Relaxed structures from a DFT study of these cases:
- bulk polar (Pca21) HfO2; stress-free
- bulk fcc Pt; stress-free
- a shorted capacitor of polar (Pca21) HfO2 (111) between Pt(111) electrodes; 6 cation planes thick, fcc Pt strained to fit the film, abrupt single-domain model

They can include metastable forms, forms that only their symmetry keeps from distorting, and reference structures, such as a clean host or a free molecule. Many lattices were held, and may come from another functional. Learned potentials proposed many of the starting structures, and made any amorphous part.

A periodic stack of film and electrode (24 Hf, 48 O and 35 Pt atoms), relaxed in r2SCAN+rVV10 with its third lattice vector free:
107
Lattice="-3.4706 6.1986 0 -7.2375 0 0 1.5494 -0.9148 30.0665" pbc="T T T"
Hf -8.89 3.408 0.105
O -3.441 2.178 0.447
O -6.91 3.077 0.917
O -8.943 5.532 0.918
O -0.59 0.577 1.73
O -4.57 3.876 1.925
O -3.322 0.202 2.085
O -1.83 3.38 2.233
Hf -3.524 2.222 2.741
O -5.452 1.34 2.776
Hf -7.246 2.282 2.86
Hf -8.62 5.439 2.973
Hf -5.125 5.5 3.049
O -6.902 4.273 3.467
O -1.724 1.396 3.795
O -3.19 5.224 3.859
O -4.071 2.704 4.628
O -8.028 5.993 4.922
O -6.796 2.288 5.032
O -5.307 5.488 5.18
O -8.922 3.454 5.67
Hf -6.98 4.305 5.701
Hf -3.487 4.379 5.8
Hf -1.382 1.345 5.88
Hf -5.124 1.421 5.993
O -6.906 0.174 6.407
O -5.194 3.504 6.733
O -3.18 1.168 6.803
O -7.545 4.812 7.578
O -8.02 1.914 7.84
O -3.025 4.388 7.961
O -5.307 1.398 8.123
Hf -6.985 0.215 8.632
O -5.155 5.565 8.589
Hf -3.486 0.289 8.74
Hf -4.848 3.457 8.818
Hf -8.592 3.529 8.929
O -3.137 2.282 9.346
O -6.646 3.28 9.745
O -8.671 5.611 9.682
O -0.325 0.733 10.51
O -4.245 4.038 10.746
O -3.018 0.285 10.897
O -8.764 3.503 11.062
O -5.157 1.46 11.535
Hf -3.218 2.328 11.553
Hf -6.957 2.394 11.662
Hf -8.305 5.554 11.765
Hf -4.811 5.624 11.885
O -6.577 4.387 12.31
O -1.441 1.526 12.637
O -2.87 5.392 12.665
O -3.869 2.942 13.349
O -4.156 -0.022 13.69
O -6.52 2.414 13.815
O -4.999 5.642 14.038
O -8.578 3.677 14.411
Hf -6.679 4.441 14.514
Hf -3.193 4.479 14.63
Hf -4.858 1.53 14.742
Hf -1.018 1.471 14.683
O -6.542 0.288 15.071
O -2.906 1.754 15.425
O -4.946 3.571 15.485
Pt -7.043 5.239 17.205
Pt -7.602 2.605 17.313
Pt -2.379 4.397 17.448
Pt -0.936 -0.046 17.467
Pt -5.551 0.822 17.459
Pt -2.937 1.694 17.484
Pt -5.02 3.519 17.552
Pt -4.047 0.616 19.801
Pt -1.423 1.519 19.803
Pt -8.084 4.167 19.828
Pt 0.578 -0.279 19.887
Pt -6.072 2.384 19.858
Pt -3.466 3.286 19.855
Pt -5.512 5.051 19.852
Pt -2.511 0.452 22.136
Pt -5.101 -0.415 22.213
Pt -7.141 1.352 22.182
Pt -4.53 2.229 22.241
Pt -1.912 3.119 22.173
Pt -6.546 4.008 22.231
Pt -3.927 4.881 22.259
Pt -0.948 0.265 24.507
Pt -2.985 2.061 24.485
Pt -3.561 -0.576 24.621
Pt -5.598 1.145 24.612
Pt -7.575 2.953 24.558
Pt -4.992 3.826 24.612
Pt -2.373 4.703 24.654
Pt -1.587 1.69 26.754
Pt -6.637 3.497 26.95
Pt -4.56 5.248 27.003
Pt -3.699 -0.042 27.145
Pt -6.271 0.821 27.076
Pt -4.11 2.582 27.062
Pt -2.016 4.289 27.168
O -6.292 3.736 28.955
O 0.462 0.832 29.152
O -3.963 0.379 29.315
O -1.769 3.512 29.286
Hf -5.72 -0.724 29.928
O -3.929 4.541 29.919
Hf -2.268 -0.757 30.039
Hf -3.589 2.471 29.98
